Relaxed point defects in SrNb8O14 (Pbam)

Each is one defect in a periodic cell, named by the atoms that it adds and removes. Nearby atoms may have rearranged, and its site needn't be the most stable one. Unless it was free, the lattice is the bulk crystal's, which may come from another functional.

One interstitial Mg atom (MgNb32O56Sr4), relaxed in r2SCAN with the lattice free:
93
Lattice="-9.3181 -0.0189 -5.9781 9.3181 0.0189 -5.9781 -0.021 -10.2757 5.9781" pbc="T T T"
O -2.478 -1.806 -8.984
Nb 1.084 -1.66 -8.984
O -2.432 -4.236 -7.481
O -4.611 -2.604 -7.473
O 0.047 -2.509 -7.468
O 2.236 -0.866 -7.471
Nb -1.183 -5.91 -7.387
Nb 1.149 -4.338 -7.381
Nb -3.524 -0.803 -7.361
Nb 5.815 -0.77 -7.375
Nb 1.088 -6.82 -6.052
O -2.474 -6.696 -6.008
O 2.454 -3.593 -5.992
Nb -1.111 -3.428 -5.998
Nb -5.777 -1.707 -5.997
Nb 3.541 -1.688 -5.993
O -2.22 -1.553 -5.991
O 7.098 -1.535 -5.999
Sr 0.02 -0.015 -5.959
Sr -4.64 -5.078 -5.898
Nb -1.207 -5.911 -4.655
O -2.268 -9.396 -4.551
Nb 1.156 -4.339 -4.638
Nb -3.503 -0.789 -4.615
Nb 5.794 -0.784 -4.63
O -0.063 -7.713 -4.465
O -2.429 -4.247 -4.515
O 6.886 -4.217 -4.51
O -4.613 -2.615 -4.524
O 4.707 -2.585 -4.517
O -9.271 -2.528 -4.522
O 0.052 -2.536 -4.517
O -7.082 -0.885 -4.52
O 2.231 -0.873 -4.516
O 2.339 -6.09 -4.423
O -0.019 -10.221 -3.006
Nb -1.295 -8.711 -3.006
O 2.542 -8.393 -3.006
Mg 1.14 -7.065 -3.006
O -2.17 -6.997 -3.006
O 7.118 -6.958 -3.006
Nb -5.758 -6.822 -3.006
Nb 3.852 -6.777 -3.006
O 0.043 -5.258 -3.006
O -4.665 -5.141 -3.006
O 4.66 -5.093 -3.006
Nb -3.575 -3.454 -3.006
Nb 5.803 -3.386 -3.006
O -7.17 -3.285 -3.006
O 2.133 -3.3 -3.006
O -2.511 -1.84 -3.006
Nb 1.095 -1.664 -3.006
O -0.011 0 -3.006
O 2.339 -6.09 -1.589
O -2.268 -9.396 -1.461
O 7.046 -9.376 -1.499
O -4.726 -7.682 -1.497
O -0.063 -7.713 -1.547
O 9.232 -7.719 -1.496
O 4.643 -7.649 -1.481
O -6.91 -6.03 -1.495
O -2.429 -4.247 -1.497
O -4.613 -2.615 -1.488
O 0.052 -2.536 -1.495
O 2.231 -0.873 -1.496
Nb -5.852 -9.497 -1.398
Nb 3.465 -9.496 -1.386
Nb -1.207 -5.911 -1.358
Nb 1.156 -4.339 -1.374
Sr -4.64 -5.078 -0.114
Sr 0.02 -0.015 -0.053
O -7.13 -8.72 -0.019
O 2.188 -8.701 -0.015
Nb -3.579 -8.588 -0.021
Nb 5.74 -8.569 -0.013
Nb 1.088 -6.82 0.04
O -2.474 -6.696 -0.004
O 2.454 -3.593 -0.02
Nb -1.111 -3.428 -0.014
Nb -5.853 -9.515 1.351
Nb 3.467 -9.478 1.363
O -4.675 -7.668 1.447
Nb -1.183 -5.91 1.375
Nb 1.149 -4.338 1.369
O -2.272 -9.394 1.465
O -0.086 -7.738 1.461
O 4.592 -7.663 1.462
O 2.409 -6.011 1.46
O -4.685 -10.269 2.972
O 4.641 -10.259 2.972
Nb -1.14 -8.611 2.972
O 2.483 -8.413 2.972
O -0.014 -5.121 2.972
